Computed properties of Sc2Fe7 (C2/m)

This crystal was modelled from Hf2Fe7 (C2/m; itself a constructed crystal) by replacing Hf by Sc.

Structure relaxed by PBEsol in the program Quantum ESPRESSO. Also run on that structure: r2SCAN (VASP). Relaxed separately: the machine-learned potential PET-OMat-S.

Computing times, on virtual CPUs of a shared AMD EPYC server
Method | k-points | One run
PBEsol (Quantum ESPRESSO) | 8×8×5 | 4.2 min on 16 CPUs
r2SCAN (VASP) | 8×8×5 | not given
PET-OMat-S | n/a | under 1 s on 1 CPU
PBEsol+DMFT (w2dynamics) | 8×8×6 | not given
One run is the wall time to compute the 9-atom cell from scratch, at fixed geometry with those k-points, plus any analysis of its bands, orbitals and charges, which differs between methods. DMFT's k-points and times are for primitive cells, which can have fewer atoms, and one run covers its bands and all the iterations of its loop.

The density of states is a broadened average over interpolated bands, and can be 20% or more from the value at the Fermi level itself. The spins were started parallel, and another order may lie lower.

Property | PBEsol | PET-OMat-S | r2SCAN
Formation energy (eV/atom) | −0.146 | −0.130 | n/a
Spin moment per atom (μB) | 1.47 | n/a | 1.67
Volume per atom (Å³) | 12.84 | 13.36 | n/a
Bulk modulus (GPa) | n/a | 104 | n/a
Density of states at E_F (states/eV per atom) | 0.82 | n/a | 0.60

It has no band gap in PBEsol, and the states at the Fermi level are mainly Fe d. Dynamical mean-field theory (PBEsol+DMFT in w2dynamics; U = 6.6 eV and J = 0.82 eV on Fe d) describes the paramagnet at 600 K. Such results depend on U and J. The paramagnet is a metal whose quasiparticles are damped, so its mass enhancement is rough. It has a mass enhancement of 2.9 and unscreened d moments of up to 1.5 μB.

At 0 K, PET-OMat-S finds no imaginary vibration in a supercell of 72 atoms.

{"space_group": "C2/m (No. 12)", "abc_angstrom": [4.752, 8.191, 6.127], "angles": [90, 104.23, 90], "sites": [["Fe", "2a", 0, 0, 0], ["Fe", "4e", 0.25, 0.25, 0], ["Fe", "8j", 0.1118, 0.1682, 0.3435], ["Sc", "4i", 0.585, 0, 0.2616]]}